Relaxed point defects in SiAl6Zn3P4Se8 (I-4)

Each is one defect in a periodic cell, named by the atoms that it adds and removes. Nearby atoms may have rearranged, and its site needn't be the most stable one. Unless it was free, the lattice is the bulk crystal's, which may come from another functional.

One Se vacancy (Al24P16Se31Si4Zn12, charge +2), relaxed in r2SCAN:
87
Lattice="0 10.9606 0 10.9606 5.4803 0 2.7401 -2.7401 -16.3682" pbc="T T T"
P 4.071 -1.431 -15.072
P 6.873 1.41 -15.058
P 4.088 4.019 -15.074
P 9.529 4.069 -15.095
P 6.88 6.901 -15.076
P 12.347 6.903 -15.065
P 9.548 9.532 -15.061
P 12.348 12.379 -15.071
Zn 2.751 0.013 -13.79
Al 10.892 2.734 -13.756
Zn 2.723 5.418 -13.816
Zn 8.213 5.481 -13.761
Al 5.472 2.706 -13.676
Al 5.491 8.231 -13.726
Al 10.948 8.22 -13.696
Zn 8.2 10.938 -13.745
Se 6.757 4.154 -12.253
Se 12.198 4.164 -12.275
Se 4.267 6.711 -12.268
Se 9.698 12.258 -12.254
Se 4.195 1.264 -12.208
Se 9.688 6.786 -12.238
Se 6.704 9.644 -12.211
Se 12.233 9.652 -12.236
Al 2.413 7.819 -11.445
Al 8.216 2.719 -11.001
Al 2.762 2.752 -10.997
Al 8.229 8.238 -10.996
Se 6.826 1.277 -9.669
Se 4.151 4.185 -9.673
Se 9.613 4.182 -9.69
Se 6.848 6.761 -9.661
Se 12.301 6.763 -9.671
Se 9.608 9.683 -9.666
Se 12.412 12.367 -9.553
Zn 5.572 2.801 -8.246
Al 8.255 5.45 -8.197
Al 2.807 5.456 -8.183
Zn 10.916 8.27 -8.19
Al 8.258 11.013 -8.207
Zn 10.928 13.792 -8.178
Al 2.387 0.484 -7.763
Zn 5.9 7.903 -7.816
Se 4.171 1.468 -6.704
Se 1.446 4.106 -6.75
Se 6.945 4.104 -6.719
Se 4.055 6.88 -6.694
Se 9.526 6.862 -6.74
Se 1.448 9.61 -6.669
Se 6.968 9.67 -6.694
Se 9.558 12.38 -6.738
Al 10.968 10.968 -5.385
Al 5.484 5.451 -5.343
Al 10.902 5.482 -5.31
Al 5.483 10.955 -5.304
Se 1.421 1.458 -4.124
Se 4.037 3.998 -4.119
Se 9.495 3.984 -4.114
Se 6.914 6.944 -4.131
Se 1.434 6.962 -4.147
Se 4.034 9.473 -4.137
Se 9.537 9.489 -4.149
Se 6.924 12.443 -4.12
Al 5.476 2.734 -2.671
Al 5.48 8.213 -2.68
Al 10.955 8.228 -2.684
Al 10.955 13.686 -2.68
Zn 2.727 5.486 -2.626
Zn 8.213 5.479 -2.602
Zn 2.74 10.949 -2.607
Zn 8.231 10.953 -2.625
P 1.316 4.134 -1.317
P 6.784 4.141 -1.305
P 4.151 6.816 -1.32
P 9.645 6.819 -1.312
P 1.31 9.607 -1.311
P 6.798 9.62 -1.323
P 4.159 12.292 -1.308
P 9.641 12.29 -1.306
Al 2.737 2.736 -0.009
Si 5.454 5.473 -0.011
Al 2.736 8.21 -0.005
Al 8.215 8.222 -0.018
Si 10.956 10.942 -0.013
Si 5.483 10.953 -0.012
Al 8.204 13.688 -0.011
Si 10.956 16.432 -0.014

One Se vacancy (Al24P16Se31Si4Zn12, charge -2), loosely relaxed in r2SCAN:
87
Lattice="0 10.9606 0 10.9606 5.4803 0 2.7401 -2.7401 -16.3682" pbc="T T T"
Si 13.655 8.233 -16.355
Al 10.926 10.949 -16.362
Al 5.466 0.012 -16.29
Si 8.185 2.695 -16.287
Al 5.444 5.386 -16.288
Al 10.973 5.471 -16.323
Si 8.201 8.197 -16.339
P 4.058 -1.483 -15.101
P 12.324 12.38 -15.074
P 6.758 1.472 -14.964
P 4.028 3.963 -14.982
P 9.561 4.05 -15.043
P 6.86 6.862 -15.039
P 12.369 6.9 -15.04
P 9.541 9.524 -15.04
Zn 3.245 0.352 -13.854
Zn 2.676 5.454 -13.774
Zn 8.201 11.023 -13.787
Al 11.02 2.804 -13.662
Zn 8.139 5.375 -13.702
Al 5.45 8.209 -13.701
Al 10.963 8.217 -13.666
Al 4.871 2.316 -13.39
Se 6.639 3.998 -12.28
Se 12.391 4.269 -12.338
Se 4.187 6.77 -12.253
Se 6.725 9.67 -12.265
Se 9.648 6.773 -12.244
Se 12.207 9.661 -12.227
Se 9.723 12.308 -12.241
Al 3.125 2.826 -11.27
Al 8.193 2.76 -11.021
Al 8.203 8.239 -11.011
Al 2.746 8.262 -11.027
Se 12.528 6.894 -9.791
Se 9.602 4.186 -9.666
Se 6.839 6.801 -9.653
Se 4.155 9.678 -9.676
Se 9.594 9.666 -9.665
Se 6.822 1.321 -9.644
Se 4.184 4.296 -9.581
Se 12.341 12.301 -9.649
Al 2.761 0.058 -8.264
Zn 11.076 8.205 -8.327
Zn 5.486 2.802 -8.189
Al 2.758 5.524 -8.17
Al 8.235 5.501 -8.21
Zn 5.473 8.227 -8.195
Al 8.21 10.966 -8.207
Zn 10.965 13.722 -8.212
Se 1.433 4.108 -6.755
Se 9.596 6.893 -6.806
Se 1.451 9.629 -6.783
Se 4.064 1.392 -6.741
Se 6.945 4.135 -6.711
Se 4.045 6.911 -6.683
Se 6.918 9.583 -6.73
Se 9.53 12.343 -6.746
Al 5.482 5.496 -5.381
Al 10.978 5.503 -5.416
Al 10.948 10.937 -5.406
Al 5.47 10.959 -5.394
Se 9.553 4.024 -4.154
Se 1.435 1.455 -4.099
Se 4.056 4.01 -4.128
Se 1.418 6.914 -4.138
Se 6.908 6.945 -4.099
Se 4.056 9.492 -4.105
Se 9.526 9.476 -4.121
Se 6.894 12.423 -4.123
Al 5.464 2.726 -2.656
Al 10.957 8.211 -2.654
Al 10.947 13.67 -2.699
Zn 2.731 5.454 -2.585
Zn 8.224 5.457 -2.596
Al 5.463 8.2 -2.64
Zn 2.729 10.929 -2.561
Zn 8.19 10.941 -2.608
P 1.293 4.132 -1.278
P 6.773 4.135 -1.293
P 4.155 6.792 -1.268
P 9.641 6.801 -1.294
P 1.315 9.527 -1.301
P 6.788 9.598 -1.281
P 4.146 12.296 -1.274
P 9.603 12.303 -1.324
Si 10.961 16.379 -0.011

One Se vacancy (Al24P16Se31Si4Zn12, charge -1, atomic moments summing to 0.4 μB), relaxed in r2SCAN:
87
Lattice="0 10.9606 0 10.9606 5.4803 0 2.7401 -2.7401 -16.3682" pbc="T T T"
Si 2.739 8.213 -16.351
Si 13.666 8.236 -16.362
Al 10.939 10.965 -16.355
Al 5.483 0.002 -16.345
Si 8.176 2.719 -16.296
Al 5.451 5.425 -16.306
Al 10.968 5.474 -16.319
Si 8.213 8.205 -16.346
P 4.079 -1.415 -15.062
P 12.34 12.397 -15.055
P 6.778 1.438 -14.989
P 4.047 3.984 -15.006
P 9.545 4.058 -15.028
P 6.86 6.887 -15.042
P 12.377 6.91 -15.028
P 9.55 9.533 -15.042
Zn 2.713 5.471 -13.769
Zn 8.212 11.005 -13.77
Zn 3.115 0.323 -13.741
Al 11.009 2.805 -13.657
Zn 8.12 5.397 -13.705
Al 5.464 8.23 -13.688
Al 10.952 8.215 -13.665
Al 5.013 2.366 -13.479
Se 6.61 3.986 -12.281
Se 12.375 4.28 -12.317
Se 6.734 9.681 -12.25
Se 4.207 6.782 -12.25
Se 9.639 6.771 -12.245
Se 12.247 9.634 -12.23
Se 9.723 12.3 -12.241
Al 3.008 2.725 -11.205
Al 8.182 2.732 -11.011
Al 8.202 8.234 -10.995
Al 2.756 8.261 -11.019
Se 12.463 6.836 -9.759
Se 9.587 4.171 -9.679
Se 6.834 6.787 -9.659
Se 4.154 9.677 -9.669
Se 9.599 9.662 -9.665
Se 12.347 12.293 -9.668
Se 6.822 1.292 -9.647
Se 4.17 4.217 -9.633
Zn 11.049 8.217 -8.292
Al 2.758 0.032 -8.234
Zn 5.49 2.765 -8.189
Al 2.758 5.489 -8.207
Al 8.231 5.49 -8.211
Zn 5.486 8.226 -8.195
Al 8.216 10.953 -8.196
Zn 10.963 13.708 -8.221
Se 1.443 4.103 -6.755
Se 9.578 6.887 -6.798
Se 1.444 9.601 -6.772
Se 4.052 1.389 -6.731
Se 6.936 4.116 -6.726
Se 4.046 6.881 -6.726
Se 6.925 9.569 -6.723
Se 9.529 12.346 -6.748
Al 5.483 5.49 -5.395
Al 10.97 5.495 -5.42
Al 5.477 10.957 -5.398
Al 10.959 10.952 -5.412
Se 1.427 1.454 -4.107
Se 4.054 4.017 -4.129
Se 9.544 4.03 -4.139
Se 1.42 6.94 -4.134
Se 6.909 6.946 -4.109
Se 4.059 9.486 -4.117
Se 9.533 9.488 -4.131
Se 6.9 12.425 -4.126
Al 5.472 2.736 -2.669
Al 5.474 8.208 -2.651
Al 10.954 8.218 -2.666
Al 10.952 13.698 -2.685
Zn 2.733 5.476 -2.602
Zn 8.213 5.469 -2.593
Zn 2.736 10.932 -2.587
Zn 8.208 10.952 -2.614
P 1.3 4.142 -1.296
P 6.767 4.143 -1.279
P 4.153 6.811 -1.273
P 9.635 6.817 -1.289
P 1.311 9.58 -1.281
P 6.802 9.607 -1.284
P 4.161 12.289 -1.296
P 9.617 12.314 -1.315

One P vacancy (Al24P15Se32Si4Zn12, charge +3), relaxed in r2SCAN:
87
Lattice="0 10.9606 0 10.9606 5.4803 0 2.7401 -2.7401 -16.3682" pbc="T T T"
P 4.069 4.033 -15.067
P 9.558 4.092 -15.056
P 6.849 6.902 -15.109
P 12.341 6.912 -15.097
P 12.284 12.323 -15.068
P 6.95 1.5 -15.007
P 9.532 9.524 -15.047
Zn 2.712 5.415 -13.778
Al 10.914 2.75 -13.692
Al 5.476 2.777 -13.653
Zn 8.209 5.482 -13.726
Al 10.942 8.225 -13.668
Zn 8.261 10.969 -13.718
Zn 2.473 0.366 -13.39
Al 5.874 7.905 -13.288
Se 12.27 4.109 -12.263
Se 4.116 6.808 -12.277
Se 4.261 1.325 -12.17
Se 6.758 4.186 -12.22
Se 9.679 6.795 -12.235
Se 12.243 9.64 -12.239
Se 9.699 12.285 -12.221
Se 6.806 9.687 -12.148
Al 2.758 2.783 -10.881
Al 8.237 2.758 -10.917
Al 2.757 8.244 -10.86
Al 8.308 8.237 -10.848
Se 6.85 1.302 -9.63
Se 4.163 4.225 -9.624
Se 9.635 4.205 -9.64
Se 6.848 6.796 -9.64
Se 12.323 6.779 -9.645
Se 4.166 9.693 -9.63
Se 9.675 9.71 -9.606
Se 12.313 12.254 -9.636
Al 2.747 0.008 -8.169
Zn 5.493 2.746 -8.173
Al 2.751 5.498 -8.16
Al 8.224 5.474 -8.177
Zn 5.494 8.227 -8.163
Zn 10.983 8.217 -8.162
Al 8.236 10.976 -8.155
Zn 10.954 13.701 -8.177
Se 4.046 1.402 -6.727
Se 1.474 4.078 -6.72
Se 6.937 4.082 -6.717
Se 4.041 6.897 -6.71
Se 9.515 6.877 -6.731
Se 1.455 9.554 -6.732
Se 6.934 9.573 -6.716
Se 9.522 12.369 -6.7
Al 10.958 5.466 -5.46
Al 5.486 5.484 -5.433
Al 10.966 10.94 -5.442
Al 5.478 10.961 -5.423
Se 1.441 1.463 -4.19
Se 9.528 4.007 -4.159
Se 4.054 4.004 -4.15
Se 1.448 6.911 -4.145
Se 6.905 6.962 -4.133
Se 4.037 9.497 -4.137
Se 9.539 9.475 -4.146
Se 6.919 12.418 -4.135
Al 10.981 8.184 -2.768
Al 10.929 13.636 -2.766
Al 5.479 2.727 -2.732
Zn 8.163 5.432 -2.702
Al 5.456 8.225 -2.703
Zn 8.216 10.93 -2.66
Zn 2.703 10.977 -2.7
Zn 2.752 5.456 -2.649
P 1.286 9.607 -1.355
P 1.271 4.108 -1.307
P 6.77 4.135 -1.32
P 4.148 6.819 -1.312
P 9.626 6.834 -1.331
P 6.777 9.625 -1.32
P 4.13 12.274 -1.317
P 9.628 12.278 -1.332
Al 3.07 3.098 -0.275
Si 10.571 16.097 -0.34
Si 5.51 5.529 -0.008
Al 2.694 8.185 -0.008
Al 8.174 8.229 -0.004
Si 5.491 10.967 -0.001
Si 10.949 10.976 -0.01
Al 8.15 13.634 -0.046

One P vacancy (Al24P15Se32Si4Zn12, charge -3), loosely relaxed in r2SCAN:
87
Lattice="0 10.9606 0 10.9606 5.4803 0 2.7401 -2.7401 -16.3682" pbc="T T T"
Al 5.512 5.501 -16.364
Si 8.189 8.17 -16.364
Al 10.939 10.905 -16.353
Si 2.779 2.685 -16.318
Si 8.256 2.745 -16.339
Al 11.034 5.464 -16.319
Si 2.872 8.157 -16.178
Al 5.554 -0.218 -16.122
P 6.944 1.432 -15.053
P 6.696 7.086 -15.073
P 9.551 9.492 -15.063
P 12.27 12.327 -15.062
P 4.099 4.056 -15.048
P 9.548 4.113 -15.032
P 12.442 6.844 -14.978
Al 4.587 8.978 -14.445
Zn 2.917 -0.26 -13.797
Zn 2.734 5.518 -13.753
Zn 8.109 5.64 -13.842
Al 5.505 2.727 -13.683
Al 10.948 2.751 -13.672
Al 10.982 8.194 -13.7
Zn 8.199 10.911 -13.705
Se 4.188 7.125 -12.581
Se 6.752 4.217 -12.258
Se 6.68 9.679 -12.31
Se 4.22 1.361 -12.2
Se 12.103 4.22 -12.172
Se 9.646 6.817 -12.248
Se 12.229 9.662 -12.238
Se 9.685 12.278 -12.217
Al 2.708 8.25 -11.101
Al 8.128 8.314 -11.106
Al 2.767 2.779 -11.008
Al 8.21 2.766 -11.023
Se 6.838 6.812 -9.672
Se 4.095 9.645 -9.662
Se 9.576 9.644 -9.658
Se 12.354 12.278 -9.65
Se 6.847 1.33 -9.637
Se 4.129 4.229 -9.64
Se 9.576 4.176 -9.616
Se 12.35 6.809 -9.645
Al 2.747 -0.006 -8.199
Zn 5.482 2.761 -8.2
Al 2.745 5.501 -8.176
Al 8.201 5.516 -8.199
Zn 5.47 8.221 -8.222
Zn 10.945 8.22 -8.222
Al 8.228 10.963 -8.206
Zn 10.973 13.695 -8.2
Se 4.064 1.369 -6.734
Se 1.443 4.072 -6.75
Se 6.913 4.119 -6.731
Se 4.059 6.874 -6.71
Se 9.539 6.859 -6.724
Se 1.44 9.578 -6.725
Se 6.921 9.572 -6.748
Se 9.56 12.309 -6.727
Al 5.493 5.487 -5.36
Al 10.972 5.474 -5.365
Al 5.504 10.947 -5.382
Al 10.976 10.901 -5.374
Se 6.957 12.408 -4.15
Se 1.441 1.445 -4.099
Se 4.078 4 -4.12
Se 9.558 3.982 -4.126
Se 1.445 6.856 -4.111
Se 6.951 6.91 -4.091
Se 9.583 9.437 -4.075
Se 4.1 9.48 -4.106
Al 5.52 2.72 -2.677
Al 10.984 13.632 -2.67
Al 5.519 8.19 -2.646
Al 11.013 8.178 -2.571
Zn 8.232 10.924 -2.591
Zn 2.743 5.397 -2.516
Zn 8.323 5.46 -2.528
Zn 2.744 10.923 -2.541
P 6.822 4.125 -1.304
P 4.186 6.797 -1.291
P 1.306 9.53 -1.33
P 6.839 9.574 -1.277
P 9.667 12.244 -1.281
P 4.227 12.291 -1.333
P 1.395 4.025 -1.161
P 9.737 6.773 -1.195

One P vacancy (Al24P15Se32Si4Zn12, charge +1), relaxed in r2SCAN:
87
Lattice="0 10.9606 0 10.9606 5.4803 0 2.7401 -2.7401 -16.3682" pbc="T T T"
Si 2.752 2.762 -16.36
Si 2.881 8.225 -16.217
P 4.083 4.06 -15.057
P 9.558 4.08 -15.051
P 6.849 6.911 -15.111
P 12.348 6.92 -15.084
P 9.562 9.542 -15.074
P 12.354 12.373 -15.061
P 6.93 1.472 -15.027
Zn 2.681 5.448 -13.757
Al 5.392 8.2 -13.799
Al 10.945 2.711 -13.709
Al 5.477 2.767 -13.675
Zn 8.19 5.501 -13.747
Al 10.934 8.229 -13.677
Zn 8.239 10.951 -13.743
Zn 2.52 0.28 -13.471
Se 4.17 6.821 -12.311
Se 6.663 9.658 -12.346
Se 4.249 1.313 -12.192
Se 12.244 4.128 -12.25
Se 6.748 4.185 -12.234
Se 9.651 6.802 -12.245
Se 12.225 9.629 -12.225
Se 9.689 12.264 -12.231
Al 8.221 2.742 -10.967
Al 8.15 8.23 -11.005
Al 2.742 2.763 -10.924
Al 2.759 8.219 -10.93
Se 9.608 4.182 -9.653
Se 6.806 6.784 -9.653
Se 9.559 9.654 -9.681
Se 6.837 1.3 -9.648
Se 4.135 4.203 -9.633
Se 12.32 6.78 -9.643
Se 4.139 9.672 -9.638
Se 12.317 12.258 -9.642
Al 2.737 -0.005 -8.171
Zn 5.49 2.742 -8.178
Al 2.74 5.49 -8.164
Al 8.216 5.487 -8.198
Zn 5.481 8.223 -8.165
Zn 10.93 8.224 -8.205
Al 8.214 10.956 -8.183
Zn 10.952 13.704 -8.18
Se 4.042 1.39 -6.729
Se 1.428 4.078 -6.746
Se 6.931 4.095 -6.73
Se 4.048 6.868 -6.705
Se 9.515 6.867 -6.735
Se 1.44 9.562 -6.72
Se 6.925 9.569 -6.717
Se 9.523 12.336 -6.725
Al 5.502 5.48 -5.39
Al 10.958 5.476 -5.408
Al 10.959 10.938 -5.4
Al 5.481 10.96 -5.403
Se 1.438 1.46 -4.141
Se 4.053 3.995 -4.146
Se 9.537 4.004 -4.133
Se 1.425 6.919 -4.115
Se 6.943 6.931 -4.108
Se 4.061 9.483 -4.136
Se 9.541 9.464 -4.118
Se 6.915 12.413 -4.115
Al 5.488 2.746 -2.698
Al 5.489 8.208 -2.7
Al 10.951 8.163 -2.68
Al 10.965 13.704 -2.682
Zn 2.754 5.454 -2.637
Zn 8.279 5.472 -2.586
Zn 2.71 10.92 -2.643
Zn 8.234 10.937 -2.624
P 1.296 4.11 -1.292
P 6.806 4.136 -1.311
P 4.175 6.797 -1.324
P 1.318 9.605 -1.296
P 6.808 9.6 -1.312
P 4.159 12.263 -1.323
P 9.652 12.288 -1.315
P 9.717 6.781 -1.228
Al 2.956 2.936 -0.158
Si 5.519 5.504 -0.015
Al 2.74 8.196 -0.044
Al 8.238 8.19 -0.016
Si 5.504 10.947 -0.004
Al 8.237 13.699 -0.011

One P vacancy (Al24P15Se32Si4Zn12, charge -1), loosely relaxed in r2SCAN:
87
Lattice="0 10.9606 0 10.9606 5.4803 0 2.7401 -2.7401 -16.3682" pbc="T T T"
Si 2.77 2.714 -16.361
Si 8.237 2.766 -16.358
Si 2.773 8.213 -16.219
Al 5.478 -0.133 -15.965
P 4.085 4.056 -15.053
P 12.419 6.845 -15.076
P 6.756 7.021 -15.076
P 9.557 9.486 -15.061
P 12.254 12.311 -15.094
P 6.961 1.474 -15.012
P 9.53 4.118 -15.046
Al 5.317 8.724 -14.059
Zn 2.931 0.002 -13.833
Zn 2.728 5.531 -13.789
Zn 8.138 5.584 -13.775
Al 10.954 2.742 -13.736
Al 5.53 2.78 -13.682
Al 10.991 8.177 -13.696
Zn 8.282 10.974 -13.714
Se 4.253 7.061 -12.523
Se 12.347 4.204 -12.394
Se 12.26 9.63 -12.26
Se 6.772 9.692 -12.271
Se 4.278 1.315 -12.236
Se 6.747 4.23 -12.214
Se 9.681 6.783 -12.243
Se 9.737 12.319 -12.204
Al 2.754 2.727 -10.996
Al 8.227 2.772 -10.988
Al 8.195 8.241 -11.024
Al 2.793 8.253 -11.049
Se 4.129 4.191 -9.677
Se 6.838 6.795 -9.651
Se 12.334 6.765 -9.664
Se 9.594 9.65 -9.653
Se 12.362 12.291 -9.703
Se 6.86 1.323 -9.639
Se 9.621 4.184 -9.635
Se 4.143 9.666 -9.646
Al 2.746 -0.011 -8.186
Zn 5.479 2.748 -8.196
Al 2.74 5.489 -8.217
Al 8.218 5.489 -8.188
Zn 5.49 8.223 -8.177
Zn 10.96 8.207 -8.212
Al 8.229 10.96 -8.184
Zn 10.988 13.689 -8.196
Se 1.444 4.086 -6.767
Se 4.042 1.386 -6.733
Se 6.905 4.1 -6.731
Se 4.035 6.858 -6.738
Se 9.536 6.858 -6.731
Se 1.446 9.568 -6.722
Se 6.916 9.592 -6.713
Se 9.557 12.322 -6.726
Al 5.455 5.469 -5.381
Al 10.961 5.466 -5.373
Al 10.976 10.913 -5.377
Al 5.465 10.966 -5.369
Se 9.531 3.971 -4.153
Se 1.424 1.453 -4.11
Se 4.019 3.993 -4.129
Se 1.441 6.85 -4.075
Se 6.889 6.929 -4.135
Se 4.033 9.506 -4.106
Se 9.562 9.455 -4.087
Se 6.86 12.426 -4.066
Al 5.46 8.2 -2.683
Al 10.959 13.661 -2.685
Al 5.395 2.735 -2.622
Zn 8.219 5.446 -2.623
Al 10.963 8.161 -2.598
Zn 8.216 10.927 -2.606
Zn 2.73 5.37 -2.512
Zn 2.693 10.936 -2.55
P 6.769 4.126 -1.31
P 4.147 6.813 -1.293
P 9.619 6.751 -1.296
P 1.254 9.574 -1.311
P 6.78 9.594 -1.304
P 9.65 12.255 -1.307
P 4.08 12.312 -1.209
P 1.365 3.989 -1.138
Al 2.706 8.244 -0.019
Al 8.236 8.187 -0.028
Si 5.449 10.939 -0.003
Al 8.178 13.644 -0.017

One P vacancy (Al24P15Se32Si4Zn12, charge +2, atomic moments summing to 0.4 μB), relaxed in r2SCAN:
87
Lattice="0 10.9606 0 10.9606 5.4803 0 2.7401 -2.7401 -16.3682" pbc="T T T"
P 4.07 4.051 -15.061
P 9.573 4.079 -15.062
P 6.864 6.896 -15.112
P 12.338 6.913 -15.107
P 9.545 9.533 -15.063
P 12.295 12.33 -15.08
P 6.947 1.49 -15.015
Zn 2.68 5.439 -13.783
Al 10.942 2.72 -13.706
Al 5.474 2.774 -13.67
Zn 8.221 5.471 -13.742
Al 10.941 8.224 -13.68
Zn 8.266 10.966 -13.729
Zn 2.487 0.336 -13.436
Al 5.828 7.932 -13.346
Se 12.262 4.121 -12.261
Se 4.131 6.797 -12.269
Se 4.261 1.312 -12.187
Se 6.753 4.185 -12.231
Se 9.678 6.792 -12.241
Se 12.237 9.627 -12.235
Se 6.791 9.683 -12.17
Se 9.698 12.279 -12.222
Al 2.752 2.766 -10.905
Al 8.231 2.754 -10.943
Al 2.754 8.244 -10.885
Al 8.29 8.227 -10.876
Se 6.848 1.306 -9.637
Se 4.151 4.209 -9.633
Se 9.621 4.194 -9.643
Se 6.845 6.792 -9.638
Se 12.321 6.774 -9.644
Se 4.155 9.686 -9.63
Se 9.653 9.697 -9.616
Se 12.312 12.26 -9.641
Al 2.742 0.004 -8.166
Zn 5.486 2.742 -8.174
Al 2.74 5.488 -8.171
Al 8.225 5.476 -8.175
Zn 5.49 8.225 -8.163
Zn 10.975 8.216 -8.167
Al 8.227 10.972 -8.161
Zn 10.953 13.704 -8.174
Se 4.04 1.399 -6.723
Se 1.459 4.081 -6.724
Se 6.922 4.09 -6.723
Se 4.034 6.883 -6.724
Se 9.519 6.874 -6.728
Se 1.447 9.561 -6.726
Se 6.93 9.573 -6.717
Se 9.524 12.357 -6.709
Al 5.472 5.483 -5.42
Al 10.954 5.468 -5.425
Al 10.962 10.939 -5.418
Al 5.476 10.96 -5.412
Se 1.434 1.465 -4.166
Se 4.039 3.997 -4.153
Se 9.523 3.999 -4.157
Se 6.897 6.954 -4.151
Se 1.433 6.915 -4.133
Se 4.036 9.501 -4.137
Se 9.531 9.473 -4.142
Se 6.911 12.419 -4.13
Al 5.474 2.736 -2.723
Zn 8.178 5.45 -2.685
Al 5.461 8.218 -2.713
Al 10.942 8.165 -2.729
Zn 2.688 10.948 -2.663
Al 10.941 13.672 -2.728
Zn 2.749 5.461 -2.646
Zn 8.221 10.934 -2.649
P 1.269 4.111 -1.311
P 6.774 4.135 -1.325
P 4.151 6.819 -1.315
P 9.604 6.794 -1.347
P 1.285 9.598 -1.341
P 6.779 9.617 -1.325
P 4.134 12.271 -1.319
P 9.634 12.282 -1.328
Al 3.038 3.063 -0.256
Si 10.823 16.324 -0.091
Si 5.515 5.524 -0.018
Al 2.693 8.204 -0.032
Al 8.205 8.206 -0.038
Si 5.499 10.967 -0.005
Si 10.956 10.984 -0.005
Al 8.184 13.669 -0.039

One P vacancy (Al24P15Se32Si4Zn12, charge -2, atomic moments summing to 0.4 μB), relaxed in r2SCAN:
87
Lattice="0 10.9606 0 10.9606 5.4803 0 2.7401 -2.7401 -16.3682" pbc="T T T"
Si 8.172 8.196 -16.358
Al 10.927 10.896 -16.366
Si 2.778 2.698 -16.329
Si 8.248 2.754 -16.343
Al 11.018 5.453 -16.327
Si 2.862 8.102 -16.184
Al 5.518 -0.13 -16.067
P 6.669 7.084 -15.081
P 9.56 9.482 -15.057
P 12.258 12.308 -15.065
P 6.956 1.459 -15.016
P 4.092 4.061 -15.045
P 9.524 4.122 -15.029
P 12.462 6.829 -15.005
Al 4.753 8.807 -14.421
Zn 3.043 -0.155 -13.844
Zn 8.083 5.637 -13.808
Al 5.513 2.76 -13.668
Al 10.948 2.76 -13.695
Zn 2.715 5.504 -13.747
Al 10.994 8.17 -13.693
Zn 8.22 10.913 -13.695
Se 4.2 7.092 -12.567
Se 12.242 4.236 -12.306
Se 9.644 6.801 -12.253
Se 6.679 9.659 -12.338
Se 4.256 1.35 -12.198
Se 6.742 4.232 -12.228
Se 12.228 9.641 -12.233
Se 9.705 12.298 -12.218
Al 2.739 8.255 -11.083
Al 8.131 8.303 -11.097
Al 2.76 2.756 -10.995
Al 8.22 2.773 -11.008
Se 6.838 6.812 -9.668
Se 12.342 6.786 -9.654
Se 9.574 9.646 -9.667
Se 4.114 9.652 -9.657
Se 12.357 12.288 -9.67
Se 6.856 1.33 -9.64
Se 4.126 4.213 -9.648
Se 9.606 4.182 -9.631
Al 2.749 -0.01 -8.193
Zn 5.488 2.756 -8.196
Al 2.745 5.503 -8.186
Al 8.215 5.513 -8.205
Zn 5.483 8.224 -8.204
Zn 10.949 8.219 -8.229
Al 8.228 10.961 -8.199
Zn 10.978 13.694 -8.193
Se 1.443 4.075 -6.76
Se 4.058 1.376 -6.731
Se 6.923 4.115 -6.736
Se 4.057 6.872 -6.715
Se 9.541 6.864 -6.73
Se 1.446 9.573 -6.718
Se 6.923 9.579 -6.73
Se 9.555 12.313 -6.722
Al 5.495 5.485 -5.371
Al 10.967 5.472 -5.373
Al 10.972 10.898 -5.378
Al 5.491 10.954 -5.377
Se 1.435 1.446 -4.101
Se 4.062 4.006 -4.128
Se 9.538 3.989 -4.132
Se 1.437 6.855 -4.102
Se 6.939 6.919 -4.091
Se 9.577 9.439 -4.063
Se 4.079 9.493 -4.093
Se 6.922 12.416 -4.113
Al 5.474 2.733 -2.661
Al 5.506 8.198 -2.651
Al 10.958 13.636 -2.69
Al 11 8.161 -2.572
Zn 8.218 10.923 -2.59
Zn 2.743 5.398 -2.528
Zn 8.296 5.459 -2.54
Zn 2.732 10.941 -2.543
P 6.803 4.126 -1.298
P 4.175 6.802 -1.293
P 1.29 9.532 -1.343
P 6.812 9.586 -1.264
P 9.66 12.244 -1.289
P 4.162 12.324 -1.279
P 1.386 4.027 -1.165
P 9.725 6.748 -1.189
Al 2.745 8.231 -0.013
